Relaxed structures from a DFT study of SiC (P63mc); 4H polytype, in tension along [0001]

They can include metastable forms, forms that only their symmetry keeps from distorting, and reference structures, such as a clean host or a free molecule. Many lattices were held, and may come from another functional.

The crystal (SiC), relaxed in r2SCAN with its tensile strain held at 1% and its other strains free:
{"group": "P6_3mc", "cell": {"a": 3.074, "c": 10.174}, "sites": [["C", "2a", 0, 0, 0.1871], ["C", "2b", "1/3", "2/3", 0.4377], ["Si", "2a", 0, 0, 0.0001], ["Si", "2b", "1/3", "2/3", 0.2501]]}

The crystal (SiC), relaxed in r2SCAN with its tensile strain held at 2.5% and its other strains free:
{"group": "P6_3mc", "cell": {"a": 3.071, "c": 10.325}, "sites": [["C", "2a", 0, 0, 0.1868], ["C", "2b", "1/3", "2/3", 0.4375], ["Si", "2a", 0, 0, 0.0004], ["Si", "2b", "1/3", "2/3", 0.2504]]}

The crystal (SiC), relaxed in r2SCAN with its tensile strain held at 5% and its other strains free:
{"group": "P6_3mc", "cell": {"a": 3.069, "c": 10.577}, "sites": [["C", "2a", 0, 0, 0.1868], ["C", "2b", "1/3", "2/3", 0.4373], ["Si", "2a", 0, 0, 0.0006], ["Si", "2b", "1/3", "2/3", 0.2503]]}

The crystal (SiC), relaxed in r2SCAN with its tensile strain held at 7.5% and its other strains free:
{"group": "P6_3mc", "cell": {"a": 3.065, "c": 10.829}, "sites": [["C", "2a", 0, 0, 0.1868], ["C", "2b", "1/3", "2/3", 0.4374], ["Si", "2a", 0, 0, 0.0005], ["Si", "2b", "1/3", "2/3", 0.2503]]}

The crystal (SiC), relaxed in r2SCAN with its tensile strain held at 10% and its other strains free:
{"group": "P6_3mc", "cell": {"a": 3.064, "c": 11.081}, "sites": [["C", "2a", 0, 0, 0.1873], ["C", "2b", "1/3", "2/3", 0.4379], ["Si", "2a", 0, 0, 0], ["Si", "2b", "1/3", "2/3", 0.2498]]}

The crystal (SiC), relaxed in r2SCAN with its tensile strain held at 12.5% and its other strains free:
{"group": "P6_3mc", "cell": {"a": 3.064, "c": 11.333}, "sites": [["C", "2a", 0, 0, 0.1882], ["C", "2b", "1/3", "2/3", 0.4388], ["Si", "2a", 0, 0, 0.4992], ["Si", "2b", "1/3", "2/3", 0.2488]]}

The crystal (SiC), relaxed in r2SCAN with its tensile strain held at 17.5% and its other strains free:
{"group": "P6_3mc", "cell": {"a": 3.066, "c": 11.836}, "sites": [["C", "2a", 0, 0, 0.1915], ["C", "2b", "1/3", "2/3", 0.4423], ["Si", "2a", 0, 0, 0.4959], ["Si", "2b", "1/3", "2/3", 0.2453]]}

The crystal (SiC), relaxed in r2SCAN with its tensile strain held at 16.25% and its other strains free:
{"group": "P6_3mc", "cell": {"a": 3.065, "c": 11.71}, "sites": [["C", "2a", 0, 0, 0.1905], ["C", "2b", "1/3", "2/3", 0.4412], ["Si", "2a", 0, 0, 0.4969], ["Si", "2b", "1/3", "2/3", 0.2464]]}

The crystal (SiC), relaxed in r2SCAN with its tensile strain held at 15% and its other strains free:
{"group": "P6_3mc", "cell": {"a": 3.065, "c": 11.584}, "sites": [["C", "2a", 0, 0, 0.1897], ["C", "2b", "1/3", "2/3", 0.4404], ["Si", "2a", 0, 0, 0.4977], ["Si", "2b", "1/3", "2/3", 0.2473]]}

The crystal (SiC), relaxed in PBEsol with its tensile strain held at 1% and its other strains free:
{"group": "P6_3mc", "cell": {"a": 3.077, "c": 10.182}, "sites": [["C", "2a", 0, 0, 0.187], ["C", "2b", "1/3", "2/3", 0.4377], ["Si", "2a", 0, 0, 0.0001], ["Si", "2b", "1/3", "2/3", 0.2502]]}

The crystal (SiC), relaxed in PBEsol with its tensile strain held at 2.5% and its other strains free:
{"group": "P6_3mc", "cell": {"a": 3.073, "c": 10.334}, "sites": [["C", "2a", 0, 0, 0.1867], ["C", "2b", "1/3", "2/3", 0.4373], ["Si", "2a", 0, 0, 0.0005], ["Si", "2b", "1/3", "2/3", 0.2505]]}

The crystal (SiC), relaxed in PBEsol with its tensile strain held at 5% and its other strains free:
{"group": "P6_3mc", "cell": {"a": 3.069, "c": 10.586}, "sites": [["C", "2a", 0, 0, 0.1865], ["C", "2b", "1/3", "2/3", 0.4371], ["Si", "2a", 0, 0, 0.0007], ["Si", "2b", "1/3", "2/3", 0.2507]]}

The crystal (SiC), relaxed in PBEsol with its tensile strain held at 7.5% and its other strains free:
{"group": "P6_3mc", "cell": {"a": 3.067, "c": 10.838}, "sites": [["C", "2a", 0, 0, 0.1867], ["C", "2b", "1/3", "2/3", 0.437], ["Si", "2a", 0, 0, 0.0009], ["Si", "2b", "1/3", "2/3", 0.2505]]}

The crystal (SiC), relaxed in PBEsol with its tensile strain held at 10% and its other strains free:
{"group": "P6_3mc", "cell": {"a": 3.064, "c": 11.09}, "sites": [["C", "2a", 0, 0, 0.1868], ["C", "2b", "1/3", "2/3", 0.4373], ["Si", "2a", 0, 0, 0.0005], ["Si", "2b", "1/3", "2/3", 0.2503]]}

The crystal (SiC), relaxed in PBEsol with its tensile strain held at 12.5% and its other strains free:
{"group": "P6_3mc", "cell": {"a": 3.063, "c": 11.342}, "sites": [["C", "2a", 0, 0, 0.1875], ["C", "2b", "1/3", "2/3", 0.4381], ["Si", "2a", 0, 0, 0.4998], ["Si", "2b", "1/3", "2/3", 0.2495]]}

The crystal (SiC), relaxed in PBEsol with its tensile strain held at 17.5% and its other strains free:
{"group": "P6_3mc", "cell": {"a": 3.066, "c": 11.846}, "sites": [["C", "2a", 0, 0, 0.1904], ["C", "2b", "1/3", "2/3", 0.4412], ["Si", "2a", 0, 0, 0.497], ["Si", "2b", "1/3", "2/3", 0.2465]]}

The crystal (SiC), relaxed in PBEsol with its tensile strain held at 20% and its other strains free:
{"group": "P6_3mc", "cell": {"a": 3.069, "c": 12.098}, "sites": [["C", "2a", 0, 0, 0.1931], ["C", "2b", "1/3", "2/3", 0.444], ["Si", "2a", 0, 0, 0.4943], ["Si", "2b", "1/3", "2/3", 0.2436]]}

The crystal (SiC), relaxed in PBEsol with its tensile strain held at 15% and its other strains free:
{"group": "P6_3mc", "cell": {"a": 3.063, "c": 11.594}, "sites": [["C", "2a", 0, 0, 0.1887], ["C", "2b", "1/3", "2/3", 0.4395], ["Si", "2a", 0, 0, 0.4987], ["Si", "2b", "1/3", "2/3", 0.2481]]}

The crystal (SiC), relaxed in RPBE with its tensile strain held at 1% and its other strains free:
{"group": "P6_3mc", "cell": {"a": 3.105, "c": 10.274}, "sites": [["C", "2a", 0, 0, 0.1871], ["C", "2b", "1/3", "2/3", 0.4377], ["Si", "2a", 0, 0, 0.0001], ["Si", "2b", "1/3", "2/3", 0.2501]]}

The crystal (SiC), relaxed in RPBE with its tensile strain held at 2.5% and its other strains free:
{"group": "P6_3mc", "cell": {"a": 3.102, "c": 10.427}, "sites": [["C", "2a", 0, 0, 0.1868], ["C", "2b", "1/3", "2/3", 0.4374], ["Si", "2a", 0, 0, 0.0004], ["Si", "2b", "1/3", "2/3", 0.2504]]}

The crystal (SiC), relaxed in RPBE with its tensile strain held at 5% and its other strains free:
{"group": "P6_3mc", "cell": {"a": 3.098, "c": 10.681}, "sites": [["C", "2a", 0, 0, 0.1867], ["C", "2b", "1/3", "2/3", 0.4372], ["Si", "2a", 0, 0, 0.0006], ["Si", "2b", "1/3", "2/3", 0.2505]]}

The crystal (SiC), relaxed in RPBE with its tensile strain held at 7.5% and its other strains free:
{"group": "P6_3mc", "cell": {"a": 3.096, "c": 10.935}, "sites": [["C", "2a", 0, 0, 0.1868], ["C", "2b", "1/3", "2/3", 0.4373], ["Si", "2a", 0, 0, 0.0005], ["Si", "2b", "1/3", "2/3", 0.2503]]}

The crystal (SiC), relaxed in RPBE with its tensile strain held at 10% and its other strains free:
{"group": "P6_3mc", "cell": {"a": 3.094, "c": 11.19}, "sites": [["C", "2a", 0, 0, 0.1873], ["C", "2b", "1/3", "2/3", 0.4378], ["Si", "2a", 0, 0, 0.0001], ["Si", "2b", "1/3", "2/3", 0.2498]]}

The crystal (SiC), relaxed in RPBE with its tensile strain held at 12.5% and its other strains free:
{"group": "P6_3mc", "cell": {"a": 3.094, "c": 11.444}, "sites": [["C", "2a", 0, 0, 0.1882], ["C", "2b", "1/3", "2/3", 0.4387], ["Si", "2a", 0, 0, 0.4992], ["Si", "2b", "1/3", "2/3", 0.2489]]}

The crystal (SiC), relaxed in RPBE with its tensile strain held at 17.5% and its other strains free:
{"group": "P6_3mc", "cell": {"a": 3.096, "c": 11.953}, "sites": [["C", "2a", 0, 0, 0.1915], ["C", "2b", "1/3", "2/3", 0.4422], ["Si", "2a", 0, 0, 0.4959], ["Si", "2b", "1/3", "2/3", 0.2454]]}

The crystal (SiC), relaxed in RPBE with its tensile strain held at 16.25% and its other strains free:
{"group": "P6_3mc", "cell": {"a": 3.096, "c": 11.826}, "sites": [["C", "2a", 0, 0, 0.1905], ["C", "2b", "1/3", "2/3", 0.4412], ["Si", "2a", 0, 0, 0.4969], ["Si", "2b", "1/3", "2/3", 0.2465]]}

The crystal (SiC), relaxed in RPBE with its tensile strain held at 15% and its other strains free:
{"group": "P6_3mc", "cell": {"a": 3.095, "c": 11.698}, "sites": [["C", "2a", 0, 0, 0.1896], ["C", "2b", "1/3", "2/3", 0.4403], ["Si", "2a", 0, 0, 0.4978], ["Si", "2b", "1/3", "2/3", 0.2473]]}
